Relaxed surfaces of SbP8 (P-1)

Miller indices refer to the conventional cell with roughly a = 5.6 Å, b = 6.6 Å, c = 21.9 Å, alpha = 90.0°, beta = 88.7°, gamma = 73.1°. A slab's termination, or an adsorbate's site, needn't be the most stable one. Unless it was free, the lattice is the bulk crystal's, which may come from another functional.

A (100) slab (64 P and 8 Sb atoms), relaxed in r2SCAN+rVV10:
72
Lattice="6.5716 0 0 -0.0052 21.8526 0 0 0 22.6725" pbc="T T F"
P 1.613 13.541 6.883
P 4.951 13.542 6.881
P -0.003 15.038 6.898
P 3.282 14.983 6.98
P 1.645 18.024 7.334
P 4.919 18.024 7.336
P -0.004 19.482 7.441
P 3.282 19.493 7.44
P 1.644 0.675 7.652
P 4.928 0.675 7.652
P 0 2.141 7.745
P 3.286 2.143 7.745
Sb 1.829 9.888 7.823
Sb 4.736 9.891 7.812
P 1.642 5.202 7.923
P 4.93 5.201 7.923
P 0 6.672 8.049
P 3.285 6.657 8.12
P 3.283 15.547 9.143
P -0.004 15.567 9.074
Sb 1.452 12.376 9.206
Sb 5.113 12.375 9.201
P 1.641 17.02 9.348
P 4.923 17.019 9.35
P -0.005 20.128 9.592
P 3.281 20.13 9.592
P 1.637 21.603 9.701
P 4.925 21.603 9.701
P 0 2.799 9.891
P 3.286 2.811 9.889
P 1.637 4.28 9.973
P 4.934 4.279 9.972
P 0.001 7.356 10.17
P 1.669 8.809 10.183
P 4.903 8.805 10.168
P 3.285 7.308 10.254
P 1.637 14.909 12.418
P 0.019 13.412 12.504
P 3.253 13.408 12.489
P 4.921 14.861 12.503
P 3.284 17.937 12.7
P 6.559 17.937 12.7
P 1.636 19.406 12.783
P 4.922 19.417 12.782
P 3.285 0.614 12.971
P 6.568 0.614 12.972
P 1.64 2.086 13.08
P 4.926 2.089 13.081
P -0.002 5.197 13.323
P 3.281 5.197 13.324
P 1.639 6.67 13.53
Sb 3.469 9.84 13.467
Sb 6.381 9.842 13.471
P 4.926 6.65 13.599
P 4.922 15.544 14.623
P 1.636 15.559 14.553
P 3.28 17.015 14.75
P 6.564 17.015 14.75
Sb 3.093 12.329 14.849
Sb 0.186 12.326 14.86
P 1.636 20.074 14.928
P 4.921 20.076 14.928
P 3.278 21.542 15.02
P 6.565 21.541 15.021
P 1.64 2.723 15.232
P 4.926 2.735 15.232
P 0.003 4.192 15.337
P 3.277 4.193 15.338
P 1.64 7.233 15.693
P 4.925 7.178 15.775
P 3.308 8.676 15.79
P 6.542 8.675 15.792

A (001) slab (64 P and 8 Sb atoms), relaxed in r2SCAN+rVV10 with the first 48 atoms held:
72
Lattice="6.5716 0 0 3.287 10.8229 0 0 0 36.1322" pbc="T T F"
P 1.636 4.114 11.912
P 4.926 4.116 11.913
P 3.284 9.528 11.913
P 6.566 9.526 11.912
P 3.276 0.76 12.839
P 6.571 0.762 12.839
P 4.929 6.173 12.839
P 8.205 6.172 12.839
P 1.638 0.684 14.315
P 4.924 0.684 14.305
P 3.281 6.096 14.305
P 6.567 6.095 14.315
P 3.281 3.949 14.981
P 6.567 3.948 14.983
P 4.924 9.36 14.983
P 8.211 9.361 14.981
P 1.639 3.88 16.457
P 4.923 3.88 16.458
P 3.281 9.291 16.458
P 6.569 9.291 16.457
P 3.279 0.552 17.314
P 6.567 0.552 17.314
P 4.925 5.963 17.314
P 8.209 5.963 17.314
P 1.637 0.482 18.791
P 4.924 0.483 18.789
P 3.281 5.895 18.789
P 6.567 5.894 18.791
P 3.281 3.748 19.456
P 6.567 3.747 19.466
P 4.925 9.159 19.466
P 8.21 9.159 19.456
P 1.643 3.671 20.932
P 4.919 3.67 20.933
P 3.277 9.081 20.933
P 6.572 9.083 20.932
P 3.282 0.317 21.859
P 6.564 0.315 21.859
P 4.922 5.727 21.859
P 8.212 5.729 21.859
P 1.638 0.087 23.325
P 4.923 0.137 23.339
P 3.281 5.549 23.339
P 6.567 5.498 23.325
P 6.565 3.321 23.828
P 4.923 8.733 23.828
P 3.284 3.386 23.885
P 8.213 8.798 23.885
Sb 8.763 8.401 7.084
Sb 5.915 8.693 7.098
P 6.285 0.144 7.941
P 3.056 0.295 7.982
P 5.183 6.345 8.316
P 8.408 6.188 8.363
P 1.37 0.603 9.352
P 4.725 0.65 9.378
P 3.48 6.494 9.802
P 6.75 6.459 9.843
P 3.323 4.281 10.43
P 6.589 4.261 10.426
P 4.898 9.497 10.459
P 8.177 9.52 10.459
P 4.954 3.217 25.329
P 1.608 3.261 25.317
P 6.535 8.626 25.306
P 3.319 8.67 25.315
Sb 5.11 5.471 26.601
Sb 8.021 5.509 26.592
Sb 3.634 10.756 26.797
Sb 6.29 10.615 26.906
Sb 1.956 3.923 28.922
Sb 4.606 3.933 28.956

A (11-3) slab (96 P and 12 Sb atoms), relaxed in r2SCAN+rVV10:
108
Lattice="7.3199 0 0 -1.7295 26.4448 0 0 0 26.3448" pbc="T T F"
P 0.835 6.873 6.88
P 6.142 1.63 7.138
P 1.094 8.893 7.383
P 2.301 22.802 7.424
Sb 5.732 10.376 7.702
P 6.117 3.535 7.925
P 2.371 5.645 7.922
P 0.368 17.062 7.954
P 0.383 0.395 8.177
P 2.302 24.722 8.17
P 3.762 7.306 8.336
P 0.249 19.077 8.534
P 3.863 21.563 8.455
P 1.706 2.103 8.599
P 5.197 23.272 8.849
P 2.098 16.104 8.978
P 3.305 17.941 9.137
P 2.341 8.779 9.177
P 3.654 10.553 9.257
Sb -0.19 12.173 9.43
Sb 5.987 14.883 9.389
P 0.21 3.414 9.562
P 1.117 5.414 9.794
P 3.729 24.623 9.795
P 6.387 0.174 10.004
P 4.978 6.617 10.057
P 1.762 19.166 10.122
P 2.926 1.404 10.307
P 2.543 21.252 10.28
P 6.039 8.534 10.406
P 3.957 3.35 10.582
P -0.891 22.63 10.566
P 0.151 24.584 10.783
P 4.587 17.439 10.857
P 5.536 19.431 10.982
P 4.467 9.934 11.207
Sb 0.774 15.715 11.161
P 2.407 4.726 11.469
P 5.573 11.796 11.513
P 3.489 6.633 11.74
Sb 2.165 13.253 11.676
P -1.389 25.951 11.693
P 3.929 20.676 11.927
P 1.426 1.412 11.978
P -0.047 7.895 12.128
P 4.913 22.645 12.228
P 5.179 2.746 12.332
P 0.981 9.854 12.361
P 1.363 23.991 12.549
P 6.236 4.675 12.605
P -0.615 18.87 12.757
P 2.444 25.904 12.842
Sb 3.048 17.306 12.957
P 0.404 20.789 13.081
P -0.603 11.13 13.264
Sb 4.073 14.614 13.387
P 4.678 6.015 13.503
P 0.416 13.05 13.588
P 2.615 0.8 13.74
P 5.758 7.928 13.795
P 3.672 2.729 14.013
P -1.179 22.066 13.984
P 2.208 9.275 14.117
P -0.152 24.024 14.217
P 0.105 4.063 14.367
P 3.192 11.243 14.418
P 3.632 25.286 14.604
P 1.191 5.969 14.651
Sb 4.956 18.666 14.669
P 1.548 20.123 14.832
P 6.443 0.749 14.876
P 2.654 21.985 15.138
Sb -0.973 16.205 15.184
P 1.585 12.488 15.363
P 2.535 14.48 15.488
P -0.35 7.336 15.561
P 4.894 2.125 15.763
P 0.692 9.29 15.779
P 1.082 23.386 15.939
P 5.925 4.071 16.038
P 4.578 10.667 16.064
P 5.359 12.754 16.223
P 2.463 5.301 16.341
P 2.143 25.302 16.288
P 3.392 7.296 16.549
P 0.413 0.061 16.551
P 1.321 2.061 16.783
Sb -0.009 19.747 16.915
Sb 1.134 17.036 16.956
P 3.467 21.367 17.088
P 3.816 13.979 17.207
P 4.78 23.14 17.167
P 5.023 15.815 17.367
P 1.925 8.647 17.495
P -0.175 3.372 17.746
P -0.448 12.843 17.811
P 3.258 10.357 17.89
P 3.359 24.614 18.009
P 1.147 5.08 18.168
P 4.82 7.197 18.175
P 2.733 1.94 18.419
P -0.567 14.857 18.391
P 4.751 26.274 18.422
Sb 1.39 21.544 18.642
P 4.82 9.118 18.921
P -1.293 23.026 18.962
P 2.708 3.845 19.207
P -1.034 25.046 19.464

A (11-3) slab (96 P and 12 Sb atoms), relaxed in r2SCAN+rVV10:
108
Lattice="7.3199 0 0 -1.7295 26.4448 0 0 0 26.3448" pbc="T T F"
P 0.836 6.869 6.874
P 6.141 1.633 7.143
P 1.128 8.906 7.341
P 2.278 22.79 7.434
Sb 5.887 10.316 7.596
P 6.129 3.543 7.921
P 2.374 5.654 7.908
P 0.377 16.867 8.025
P 0.378 0.392 8.183
P 2.289 24.712 8.175
P 3.782 7.307 8.306
P 3.827 21.541 8.471
P 1.706 2.096 8.605
P 0.15 18.902 8.62
P 5.169 23.245 8.872
P 2.151 16.009 9.047
P 2.392 8.82 9.135
P 3.757 10.56 9.143
P 3.298 17.889 9.137
Sb -0.019 12.134 9.303
Sb 6.084 14.845 9.346
P 0.218 3.421 9.56
P 1.133 5.419 9.788
P 3.711 24.617 9.804
P 6.377 0.167 10.008
P 4.996 6.633 10.038
P 1.74 19.083 10.136
P 2.921 1.401 10.317
P 2.486 21.2 10.279
P 6.079 8.54 10.377
P 3.961 3.345 10.583
P -0.923 22.617 10.596
P 0.129 24.569 10.801
P 4.612 17.443 10.851
P 5.515 19.458 10.967
P 4.534 10.006 11.116
Sb 0.8 15.65 11.222
P 5.699 11.842 11.377
P 2.422 4.736 11.463
P 3.509 6.646 11.723
Sb 2.218 13.206 11.706
P -1.404 25.949 11.703
P 3.89 20.667 11.93
P 1.418 1.409 11.984
P -0.018 7.9 12.108
P 4.873 22.639 12.246
P 5.181 2.745 12.334
P 1.02 9.857 12.338
P 6.243 4.674 12.598
P 1.337 23.98 12.571
P -0.647 18.883 12.749
Sb 3.046 17.305 12.926
P 2.427 25.89 12.856
P -0.584 11.145 13.192
P 0.386 20.775 13.153
Sb 4.075 14.614 13.419
P 4.695 6.03 13.488
P 0.448 13.037 13.596
P 2.607 0.801 13.747
P 5.784 7.94 13.774
P 3.669 2.73 14.01
P -1.219 22.063 14.007
P 2.248 9.28 14.099
P -0.181 24.019 14.236
P 0.113 4.065 14.361
P 3.231 11.252 14.415
P 1.205 5.971 14.642
Sb 4.903 18.713 14.639
P 3.612 25.274 14.622
P 6.428 0.738 14.881
P 1.423 20.077 14.968
Sb -0.998 16.27 15.123
P 2.587 21.914 15.229
P 1.606 12.462 15.378
P -0.328 7.35 15.544
P 2.509 14.476 15.493
P 0.724 9.303 15.749
P 4.889 2.13 15.761
P 5.93 4.073 16.028
P 1.042 23.379 15.967
P 4.636 10.72 16.065
P 5.382 12.837 16.209
P 2.474 5.308 16.337
P 2.126 25.287 16.307
P 3.41 7.303 16.54
P 0.398 0.056 16.557
P 1.313 2.054 16.785
Sb 1.037 17.074 16.999
Sb -0.18 19.785 17.042
P 3.823 14.03 17.208
P 3.364 21.36 17.202
P 4.73 23.1 17.21
P 4.971 15.91 17.298
P 1.953 8.675 17.473
P -0.175 3.379 17.74
P -0.348 13.017 17.725
P 3.294 10.379 17.874
P 3.34 24.612 18.039
P 1.153 5.083 18.162
P 4.833 7.208 18.17
P -0.576 15.052 18.32
P 2.722 1.932 18.424
P 4.747 26.265 18.437
Sb 1.235 21.604 18.749
P 4.843 9.13 18.911
P -1.327 23.014 19.004
P 2.71 3.842 19.202
P -1.034 25.051 19.471

A (112) slab (96 P and 12 Sb atoms), relaxed in r2SCAN+rVV10:
108
Lattice="7.3199 0 0 -1.8965 23.7797 0 0 0 27.4322" pbc="T T F"
P 1.909 18.873 7.238
P 1.289 0.398 7.46
P 6.936 1.783 7.464
P 4.368 13.842 7.45
P 6.422 9.521 7.645
P 2.011 17.024 8.138
P -0.601 22.137 8.052
P 3.321 20.294 8.27
Sb 1.923 5.008 8.428
P 4.46 11.994 8.386
P 2.851 1.589 8.451
P 5.739 15.297 8.491
P 0.762 10.402 8.722
P 2.343 23.7 8.758
Sb 5.689 7.504 8.854
P 4.743 18.728 8.87
P 0.243 3.107 9.065
P -0.169 13.741 9.119
P 2.139 8.741 9.232
P 0.831 22.365 9.67
P 3.281 17.388 9.845
P 1.926 20.476 10.031
P 5.667 12.443 10.13
P 1.431 1.625 10.163
Sb 4.051 4.316 10.296
Sb 0.731 6.846 10.3
P 4.349 15.507 10.258
P 5.232 0.834 10.528
P -0.511 10.608 10.534
P -1.518 19.619 10.594
P 0.906 14.653 10.824
P 3.273 9.709 10.882
P 4.531 22.804 10.926
P -0.352 17.777 11.02
P 2.095 12.839 11.281
P 4.559 7.986 11.401
P 2.568 2.698 11.695
P 3.008 21.362 11.766
P 5.454 16.403 11.966
P 3.66 0.81 12.115
P 0.606 11.462 12.239
P 4.24 19.583 12.201
Sb 3.147 6.045 12.424
P -0.65 14.616 12.431
P 1.808 9.634 12.569
P 0.718 18.584 12.79
P -1.793 23.567 12.76
Sb 6.503 3.226 12.962
P 3.182 13.658 13.035
P 5.737 8.784 13.122
P -0.522 21.795 13.076
P 1.921 16.779 13.239
P 4.354 11.831 13.46
P -0.542 6.884 13.566
P 4.768 1.548 13.866
P 5.296 20.381 13.972
P 0.409 15.433 14.194
P 3.913 23.428 14.31
P 2.852 10.417 14.356
P -0.852 18.553 14.397
Sb 5.043 5.206 14.47
P 1.612 13.628 14.642
P 4.123 8.644 14.673
P 0.522 22.578 14.863
Sb 1.079 2.387 15.009
P 2.98 17.596 15.001
P 5.411 12.629 15.231
P 1.725 20.75 15.193
P 0.567 7.623 15.317
P 4.196 15.809 15.467
P 1.659 5.735 15.737
P -0.678 10.85 15.666
P 6.987 0.446 16.032
P 0.235 19.373 16.151
P 2.682 14.435 16.412
P 5.119 9.407 16.506
P 1.424 17.559 16.608
P -0.942 22.502 16.551
P 3.848 12.593 16.838
P 6.315 7.598 16.904
P 2.841 21.604 16.898
Sb 3.495 1.586 17.133
Sb 0.175 4.116 17.136
P 5.301 16.705 17.175
P 2.796 6.807 17.269
P 3.983 19.769 17.302
P 0.404 11.736 17.402
P -0.951 14.824 17.587
P 1.499 9.846 17.762
P 0.191 23.471 18.2
P 2.499 18.471 18.313
P 3.983 5.325 18.367
Sb 5.857 0.929 18.578
P 4.907 13.484 18.562
P -0.013 8.512 18.674
P 1.568 21.81 18.71
P 3.911 16.915 18.941
Sb 2.303 3.424 19.004
P 1.376 6.843 18.981
P 5.191 20.217 19.046
P 6.33 11.918 19.162
P 0.319 15.188 19.294
P 2.931 10.075 19.38
P 3.228 22.691 19.787
P 4.611 6.65 19.969
P 2.937 8.034 19.972
P 5.282 18.37 19.982
P 0.421 13.339 20.194

A (-121) slab (160 P and 20 Sb atoms), relaxed in r2SCAN+rVV10 with the first 64 atoms held:
180
Lattice="14.6383 0 0 5.4654 22.0212 0 0 0 26.2496" pbc="T T F"
P 5.494 1.96 11.031
P 12.813 1.958 11.031
P 8.247 4.119 11.038
P 15.56 4.121 11.047
Sb 4.815 9.904 11.389
P 10.811 19.524 11.458
P 18.129 19.514 11.459
P 6.235 21.684 11.465
P 13.555 21.684 11.463
Sb 11.874 9.944 11.666
P 17.815 15.151 11.721
P 10.542 15.1 11.774
P 6.062 17.155 11.875
P 13.38 17.156 11.879
P 4.51 5.171 11.964
P 11.83 5.17 11.96
P 7.395 7.175 12.119
P 14.669 7.226 12.065
Sb 13.336 12.382 12.173
P 4.337 0.642 12.374
P 11.655 0.642 12.376
P 7.081 2.812 12.38
P 14.4 2.802 12.381
Sb 5.757 12.422 12.451
P 9.65 18.205 12.793
P 16.964 18.207 12.801
P 5.078 20.366 12.808
P 12.398 20.368 12.809
P 16.675 13.817 13.048
P 3.537 6.807 13.102
P 10.893 6.797 13.136
P 9.311 13.815 13.081
P 4.786 15.834 13.113
P 12.142 15.824 13.148
P 6.368 8.816 13.169
P 13.642 8.814 13.201
P 3.281 2.263 13.441
P 10.601 2.265 13.442
P 13.353 4.424 13.448
P 6.029 4.426 13.457
Sb 9.922 10.208 13.799
P 8.598 19.819 13.869
P 15.917 19.829 13.868
P 11.342 21.989 13.875
P 18.662 21.989 13.873
Sb 16.981 10.249 14.076
P 8.284 15.456 14.131
P 15.648 15.405 14.184
P 11.169 17.46 14.285
P 18.487 17.46 14.289
P 2.299 5.475 14.371
P 9.617 5.476 14.375
P 5.137 7.531 14.475
P 12.502 7.48 14.529
Sb 3.804 12.687 14.584
P 2.124 0.947 14.786
P 9.444 0.946 14.785
P 4.868 3.107 14.791
P 12.188 3.117 14.791
Sb 10.864 12.727 14.861
P 7.432 18.511 15.211
P 14.757 18.509 15.203
P 10.185 20.67 15.218
P 17.505 20.673 15.219
P 2.921 6.827 6.475
P 10.732 6.3 6.706
P 3.125 2.067 6.865
P 1.607 5.078 6.968
Sb 16.59 9.203 6.971
P 10.683 1.932 7.107
P 9.127 4.787 7.127
P 1.597 0.727 7.21
P 9.091 0.621 7.345
P 16.016 19.179 7.649
P 8.77 19.166 7.682
P 8.544 14.832 7.976
P 7.124 17.701 8.042
P 14.376 17.75 8.024
P 10.815 7.674 8.235
P 14.224 13.545 8.214
P 16.08 14.796 8.16
P 3.027 3.798 8.274
P 7.904 6.174 8.314
P 6.78 13.444 8.303
P 15.213 6.276 8.445
P 3.576 7.823 8.378
P 10.506 3.634 8.541
P 14.969 1.787 8.619
Sb 10.215 12.892 8.571
P 7.759 1.739 8.658
Sb 14.365 9.416 8.874
P 15.993 20.71 9.049
P 5.795 19.119 9.085
P 13.064 19.178 9.081
P 8.725 20.667 9.098
P 12.894 14.956 9.249
Sb 6.818 9.622 9.288
P 5.446 14.854 9.359
P 15.773 16.51 9.424
P 8.425 16.477 9.494
P 6.706 4.806 9.564
P 14.018 4.849 9.594
P 9.47 6.825 9.708
P 1.959 2.634 9.824
P 2.239 6.793 9.819
P 6.584 0.344 9.929
P 13.897 0.351 9.922
P 9.312 2.516 10
Sb 15.244 11.999 10.016
Sb 7.962 12.102 10.167
P 4.533 17.855 10.385
P 11.854 17.878 10.387
P 7.242 19.957 10.513
P 14.548 19.965 10.495
P 4.195 13.525 10.622
P 11.707 13.648 10.571
P 5.796 6.466 10.718
P 13.052 6.497 10.706
P 8.576 8.504 10.829
P 15.89 8.515 10.769
P 6.988 15.459 10.818
P 14.371 15.534 10.787
P 8.691 7.171 15.432
P 7.103 14.127 15.42
P 15.946 7.097 15.463
P 14.427 14.115 15.481
P 17.265 16.134 15.544
P 9.883 16.165 15.531
P 11.484 9.106 15.628
P 8.437 2.674 15.736
P 3.972 8.983 15.679
P 1.131 2.666 15.754
P 3.825 4.753 15.862
P 11.146 4.776 15.864
Sb 7.717 10.529 16.083
Sb 15.074 10.632 16.233
P 6.367 20.115 16.249
P 3.63 0.265 16.321
P 10.955 0.258 16.327
P 13.44 15.838 16.43
P 13.72 19.997 16.426
P 6.209 15.806 16.542
P 8.972 17.824 16.686
P 16.299 17.782 16.656
P 14.544 6.12 16.825
P 7.254 6.154 16.756
P 10.233 7.777 16.89
P 2.785 7.675 17
Sb 8.86 13.009 16.962
P 14.324 1.921 17.2
P 6.954 1.964 17.152
P 2.615 3.452 17.168
P 9.884 3.512 17.164
Sb 15.952 13.215 17.375
P 15.348 20.844 17.63
P 7.92 20.892 17.591
Sb 5.464 9.739 17.678
P 5.173 18.997 17.709
P 15.104 16.355 17.805
P 8.899 9.187 17.946
P 12.103 14.808 17.872
P 7.775 16.457 17.936
P 16.093 9.086 18.035
P 4.864 14.956 18.015
P 12.652 18.833 17.975
P 14.237 7.835 18.09
P 1.303 4.881 18.226
P 8.555 4.93 18.208
P 7.135 7.799 18.274
P 6.909 3.465 18.568
P 14.301 3.452 18.6
P 6.588 22.01 18.905
P 14.082 21.904 19.04
P 6.552 17.844 19.123
P 19.634 20.699 19.142
Sb 13.727 13.427 19.279
P 14.072 17.552 19.281
P 12.553 20.563 19.385
P 4.947 16.331 19.543
P 12.757 15.803 19.774

A (110) slab (96 P and 12 Sb atoms), relaxed in r2SCAN+rVV10 with the first 38 atoms held:
108
Lattice="7.3199 0 0 -0.3657 21.8496 0 0 0 28.4288" pbc="T T F"
P 0.307 8.6 11.573
P 4.63 13.583 11.998
P 4.299 17.972 12.191
P 4.513 0.599 12.268
Sb 4.032 9.918 12.304
P 1.808 15.566 12.281
P 4.341 5.146 12.36
P 1.552 20.12 12.445
P 1.769 2.755 12.514
P 1.453 7.12 12.734
P 5.668 15.092 13.218
P 5.352 19.457 13.438
P 5.569 2.092 13.507
Sb 3.09 12.294 13.648
P 2.78 17.066 13.592
P 5.313 6.646 13.672
P 2.609 21.613 13.685
P 2.823 4.24 13.761
P 2.491 8.629 13.955
P 6.815 13.612 14.379
P 6.519 18.008 14.626
P 6.727 0.635 14.698
P 4.057 15.616 14.675
P 6.55 5.182 14.787
P 3.982 2.781 14.942
P 3.766 20.154 14.874
Sb 6.499 9.953 15.018
P 3.716 7.214 15.122
P 0.51 15.071 15.688
Sb 5.048 12.331 15.792
P 0.461 2.131 15.936
P 0.245 19.503 15.867
P 4.996 17.103 16.023
P 0.169 6.668 16.135
P 4.82 21.649 16.112
P 5.027 4.277 16.184
P 4.732 8.672 16.431
P 1.735 13.656 16.855
P 0.224 13.864 6.954
P 5.653 7.205 7.095
P 5.486 2.557 7.182
P 5.149 19.321 7.224
P 7.049 1.221 7.3
P 5.481 14.65 7.342
P 7.087 5.485 7.439
Sb -0.1 9.242 7.429
P 6.838 17.878 7.389
Sb 6.123 12.317 8.44
P 1.375 15.09 8.387
P 0.822 19.221 8.576
P 1.08 2.157 8.722
P 5.712 4.171 8.715
P 5.596 16.435 8.685
P 5.157 20.668 8.789
P 0.919 6.619 8.91
P 5.453 8.356 9.001
P 2.464 13.53 9.489
P 2.182 0.559 9.795
P 2.132 17.881 9.757
P -0.219 15.442 9.897
P 2.128 5.101 9.961
P 6.843 2.882 10.099
Sb 2.02 9.89 10.118
P 6.692 19.867 10.101
P 6.631 7.07 10.36
Sb 0.56 12.336 10.807
P 3.42 14.982 10.84
P 3.311 2.018 11.049
P 3.123 19.428 11.001
P 0.61 17.034 11.166
P 0.312 21.524 11.23
P 3.078 6.603 11.282
P 0.616 4.281 11.39
P 1.386 17.959 16.982
P 6.212 15.627 17.119
P 1.7 0.722 17.152
P 1.422 5.225 17.231
Sb 1.12 10.006 17.246
P 6.019 20.23 17.332
P 6.21 2.833 17.381
P 5.854 7.192 17.574
P 2.727 15.227 18.009
P 2.642 2.373 18.29
P 2.481 19.319 18.315
P -0.128 17.133 18.405
P 2.246 6.819 18.517
P 7.215 4.365 18.632
Sb 0.267 12.447 18.618
P -0.17 21.683 18.587
P 6.817 8.711 18.821
P 4.061 14.038 19.317
P 1.075 15.609 19.436
P 4.161 1.556 19.611
Sb 3.518 9.523 19.583
P 3.578 18.015 19.722
P 0.913 20.073 19.661
P 1.178 3.002 19.81
P 3.699 5.809 19.799
P 0.629 7.226 19.981
Sb 2.472 12.492 20.606
P 2.461 4.329 21.029
P 2.175 16.675 20.982
P 2.243 20.981 21.116
P 4.16 2.887 21.187
P 3.787 7.555 21.245
P 1.804 8.593 21.237
P 3.508 14.916 21.297
P 3.779 19.617 21.267

A (-113) slab (128 P and 16 Sb atoms), relaxed in r2SCAN+rVV10:
144
Lattice="9.8362 0 0 3.4745 24.5773 0 0 0 27.074" pbc="T T F"
P 1.461 5.984 6.988
P 4.085 1.065 7.194
P 10.143 20.67 7.388
P 9.716 4.492 7.542
Sb 6.762 9.933 7.465
P 2.795 15.561 7.551
P 8.128 5.996 7.816
P 5.99 24.139 7.754
P 10.901 7.786 7.906
P 8.554 19.179 7.926
P 0.918 1.049 8.014
P 3.68 2.863 8.114
P 11.001 14.142 8.129
P 6.977 20.686 8.197
P 9.43 15.673 8.321
P 12.211 17.427 8.346
P 9.76 22.461 8.331
Sb 4.55 10.66 8.882
P 6.679 4.992 9.154
P 9.232 7.308 9.194
P 9.305 0.042 9.342
P 1.999 2.395 9.389
P 5.404 6.795 9.421
P 7.996 1.822 9.53
P 8.018 9.111 9.511
Sb 4.678 13.604 9.499
P 5.511 19.684 9.507
P 0.798 4.232 9.592
P 8.067 21.998 9.595
P 7.972 14.695 9.671
P 10.577 16.938 9.708
P 4.222 21.471 9.708
P 6.711 16.505 9.762
P 6.894 23.854 9.803
P 9.446 18.819 9.974
Sb 10.949 10.988 10.445
Sb 2.018 13.711 10.531
P 3.951 5.802 10.762
P 6.608 8.068 10.837
P 6.567 0.875 10.937
P 9.147 3.21 10.882
P 2.647 7.577 11.006
P 7.805 4.944 11.091
P 12.624 20.521 11.103
P 5.381 22.843 11.072
P 5.219 2.61 11.177
P 5.372 9.837 11.177
P 7.878 17.808 11.176
P 0.578 0.012 11.288
P 5.356 15.605 11.254
P 3.912 17.282 11.444
P 11.292 22.262 11.37
P 6.605 19.585 11.465
Sb 8.519 11.704 11.878
Sb 9.074 14.551 12.042
P 1.175 6.62 12.367
P 3.801 8.896 12.382
P 6.39 4 12.497
P 3.78 1.66 12.567
P 2.503 10.66 12.613
P 5.058 5.75 12.724
P 9.772 8.428 12.686
P 12.47 23.646 12.69
P 2.457 3.42 12.79
P 5.142 18.592 12.788
P 9.855 21.321 12.76
P 7.682 0.836 12.901
P 2.492 16.384 12.879
P 11.044 18.161 13.019
P 8.541 23.088 12.957
P 3.901 20.407 13.068
Sb 6.652 15.271 13.499
Sb 5.52 12.619 13.575
P 8.271 7.482 14.006
P 3.631 4.801 14.117
P 10.964 9.728 14.055
P 1.015 2.477 14.173
P 9.679 11.505 14.195
P 2.317 6.568 14.314
P 7.029 9.297 14.286
P 7.113 22.139 14.35
P 9.714 24.47 14.284
P 9.538 4.244 14.384
P 12.236 19.461 14.388
P 4.917 1.653 14.507
P 9.668 17.23 14.461
P 5.782 23.889 14.577
P 8.371 18.993 14.692
P 10.997 21.27 14.707
Sb 3.097 13.338 15.032
Sb 3.653 16.186 15.196
P 5.567 8.305 15.609
P 8.26 10.607 15.63
P 0.879 5.628 15.704
P 8.119 3.3 15.786
P 6.816 12.285 15.82
P 3.478 0.702 15.897
P 4.293 10.082 15.898
P 6.8 18.053 15.897
P 6.791 5.046 16.002
P 9.384 7.368 15.971
P 4.366 22.946 15.983
P 2.13 2.437 16.137
P 9.525 20.312 16.068
P 9.386 0.103 16.192
P 5.564 19.822 16.237
P 8.221 22.087 16.312
Sb 10.153 14.178 16.543
Sb 11.058 16.902 16.629
P 2.726 9.071 17.1
P 5.278 4.036 17.271
P 5.461 11.385 17.312
P 7.95 6.418 17.366
P 1.594 10.952 17.366
P 4.199 13.195 17.403
P 0.701 1.49 17.544
P 4.104 5.892 17.479
P 11.374 23.657 17.482
P 6.661 8.206 17.567
Sb 7.493 14.285 17.575
P 4.154 18.779 17.563
P 6.698 0.918 17.685
P 9.229 3.27 17.732
P 6.768 21.095 17.653
P 2.939 20.581 17.88
P 5.493 22.897 17.92
Sb 7.622 17.229 18.192
P 2.411 5.429 18.743
P 9.796 10.463 18.728
P 2.742 12.216 18.753
P 5.194 7.204 18.877
P 11.007 13.748 18.945
P 5.018 0.449 18.96
P 7.78 2.263 19.06
P 3.617 8.711 19.148
P 11.106 20.104 19.168
P 6.182 3.751 19.32
P 4.043 21.894 19.258
P 9.377 12.328 19.523
P 12.292 23.398 19.532
Sb 5.41 17.957 19.609
P 2.028 7.219 19.686
P 4.612 2.248 19.88
P 10.71 21.906 20.086
